Relaxed surfaces of Sr4SiHf3B8O24 (R-3)

Miller indices refer to the conventional cell with roughly a = 9.9 Å, c = 16.3 Å. A slab's termination, or an adsorbate's site, needn't be the most stable one. Unless it was free, the lattice is the bulk crystal's, which may come from another functional.

A (10-11) slab (24 B, 9 Hf, 72 O, 3 Si and 12 Sr atoms), relaxed in r2SCAN+rVV10 with the first 50 atoms held:
120
Lattice="7.884 0 0 -1.6957 7.6995 0 0 0 37.9749" pbc="T T F"
O 0.586 0.686 14.258
O 2.502 2.614 14.82
O 5.704 6.389 14.864
B 3.446 3.567 15.054
B -1.193 7.305 15.119
B -0.638 3.847 15.278
B 2.304 7.497 15.29
O 5.037 0.701 15.446
O 0.256 4.861 15.54
O 7.055 2.794 16.135
O 4.174 3.536 16.205
O 2.069 6.53 16.241
O -0.395 7.241 16.24
Sr 1.398 2.044 17
Hf 5.34 2.044 17
Si 0.551 5.894 17
Sr 4.493 5.894 17
O 6.507 0.553 17.795
O 1.496 4.547 17.76
O -0.968 5.258 17.758
O 3.626 1.294 17.865
O 0.845 6.927 18.46
O 5.644 3.387 18.554
B 3.435 0.242 18.722
B 6.681 4.291 18.71
B 7.235 0.522 18.946
B 2.294 4.483 18.88
O 3.281 5.399 19.135
O 0.295 1.475 19.18
O 2.211 3.402 19.742
O 5.352 7.213 19.842
O 4.094 0.302 19.938
O -0.52 4.245 19.898
Hf 0.551 2.726 20.789
Sr 4.493 2.726 20.789
Sr -0.297 6.576 20.789
Hf 3.645 6.576 20.789
O 4.891 5.15 21.64
O 1.621 1.206 21.68
O 1.937 5.938 21.735
O 6.774 2.049 21.836
O 5.704 0.052 22.442
O 0.806 3.977 22.397
B 1.751 4.93 22.632
B 6.691 0.969 22.697
B 2.304 1.161 22.868
B 5.55 5.21 22.856
O 3.341 2.064 23.024
O 6.445 6.224 23.118
O 5.359 4.157 23.713
O -0.104 1.357 7.516
B 1.032 1.914 7.503
O 2.179 2.382 7.612
O 3.757 7.177 7.929
B 3.177 6.097 8.446
O 1.834 5.925 8.832
O 5.343 2.191 8.917
O 3.819 4.982 8.987
Hf 6.564 0.769 9.147
Sr 3.276 0.898 9.285
Sr 6.189 4.378 9.469
Si 2.394 4.662 9.946
O -1.474 7.021 9.957
O 0.84 4.005 10.188
O 3.075 3.18 10.514
O 5.226 0.024 10.56
O -0.421 2.052 10.599
B 0.527 2.908 11.034
B -0.766 6.98 11.127
O 2.628 5.621 11.309
O 1.887 0.229 11.456
B 4.04 3.065 11.487
B 3.467 6.729 11.456
O 5.062 3.962 11.615
O -0.941 5.939 12.045
O 1.011 2.821 12.317
O 3.977 2.013 12.355
O 4.216 6.807 12.583
Sr 6.335 1.493 13.114
Hf 2.225 1.317 13.184
Hf 5.372 5.253 13.21
Sr 1.245 5.143 13.315
O 6.65 3.835 14.038
O 3.647 4.564 14.134
O 1.58 7.517 14.11
O 2.063 0.205 23.818
O 7.479 0.906 23.825
O 2.488 4.868 23.782
Sr 2.827 7.223 24.549
Hf 3.686 3.405 24.608
Si -1.162 7.248 24.552
Sr -0.298 3.374 24.659
O -0.2 5.919 25.22
O 5.235 6.608 25.342
O 4.755 1.831 25.423
O 1.981 2.668 25.556
O 0.874 0.575 26.018
O 3.994 4.739 26.175
B 1.822 1.526 26.29
B 0.57 5.797 26.327
B 5.027 5.674 26.357
B 5.501 1.785 26.57
O 1.578 6.672 26.656
O 6.367 2.784 26.83
O 0.448 4.663 27.075
O 5.385 0.705 27.435
O 2.536 1.455 27.483
O 5.709 5.69 27.534
Sr 2.467 3.86 28.187
Hf 3.672 0.001 28.342
Sr -0.081 0.417 28.358
Hf 6.911 4.051 28.431
O 0.267 2.714 28.988
O 5.025 3.406 29.436
O 1.877 5.922 29.391
O 0.291 7.583 29.545
B 0.536 6.233 29.725
B 4.907 2.207 29.816
O -0.455 5.351 29.897
O 4.67 1 30.06
